Relaxed point defects in Bi3VO7 (P-1)

Each is one defect in a periodic cell, named by the atoms that it adds and removes. Nearby atoms may have rearranged, and its site needn't be the most stable one. Unless it was free, the lattice is the bulk crystal's, which may come from another functional.

One O vacancy (Bi24O55V8), relaxed in r2SCAN:
87
Lattice="5.5054 -8.5269 0.0891 16.975 -8.4871 0.1905 -4.7864 10.6776 13.935" pbc="T T T"
O 3.89 -2.407 0.746
Bi 1.515 -0.995 0.725
Bi 12.707 -9.558 0.813
O 15.176 -10.945 0.897
O 4.728 -5.121 1.185
O 5.661 -7.841 1.282
O 11.452 -7.829 1.324
O 10.62 -5.098 1.296
O 14.255 -7.994 1.351
O 8.499 -7.912 1.385
Bi 6.646 -6.043 1.796
Bi 12.541 -6.115 1.941
V 4.364 -3.568 1.887
V 15.643 -12.107 2.051
O 5.792 -3.11 2.704
O 16.964 -11.498 2.957
O 8.824 -3.871 3.028
O 3.111 -3.794 3.04
Bi 15.249 -8.648 3.145
O 1.933 -0.978 3.104
O 13.247 -9.565 3.161
Bi 9.434 -8.549 3.278
O 5.908 -6.374 3.815
O 14.474 -6.863 3.938
O 11.612 -6.434 3.875
Bi 7.331 -2.61 4.397
Bi 18.542 -11.105 4.573
Bi 9.765 -5.716 4.824
Bi 15.694 -5.455 4.984
O 3.173 -1.276 5.408
O 5.904 -1.138 5.422
O 14.411 -9.824 5.502
O 17.146 -9.63 5.628
Bi 1.339 0.91 5.595
Bi 12.645 -7.518 5.662
O 7.61 -5.488 6.276
O 13.379 -5.415 6.272
O 10.644 -6.94 6.353
O 16.35 -6.938 6.39
V 4.545 -1.666 6.393
V 10.238 -1.659 6.453
O 4.637 -3.294 6.565
O 10.358 -3.272 6.63
O 7.436 -3.044 7.618
O 13.201 -3.023 7.703
V 7.488 -4.671 7.815
V 13.218 -4.656 7.841
O 1.395 0.549 7.795
O 7.143 0.629 7.864
O 4.414 -0.894 7.962
O 10.059 -0.865 8.014
Bi 5.143 1.26 8.547
Bi 16.353 -7.302 8.745
O 0.586 3.35 8.667
O 3.316 3.452 8.748
O 11.817 -5.152 8.785
O 14.55 -5.11 8.837
Bi 2.138 -0.836 9.269
Bi 7.821 -0.814 9.284
Bi -0.853 4.802 9.618
Bi 10.414 -3.682 9.809
O 3.33 0.618 10.289
O 9.072 0.608 10.289
O 6.235 0.246 10.364
O 17.442 -8.361 10.473
O 0.844 5.387 11.013
Bi 2.523 2.398 11.096
Bi 8.213 2.356 11.102
O 4.524 3.304 11.094
O -2.224 6.142 11.136
O 15.732 -5.231 11.184
O 12.128 -3.182 11.228
O 8.991 -2.378 11.282
V 2.073 5.843 12.118
Bi 5.191 -0.141 12.249
V 13.374 -2.679 12.294
Bi 10.964 -0.166 12.343
O 6.269 1.567 12.939
O 3.472 1.723 12.918
O 9.184 1.689 12.908
O 7.064 -1.227 12.969
O 12.845 -1.213 13.036
O 12.013 1.569 12.968
O 2.357 4.567 13.212
O 13.729 -3.929 13.395
Bi 16.211 -5.268 13.544
Bi 5.02 3.263 13.505
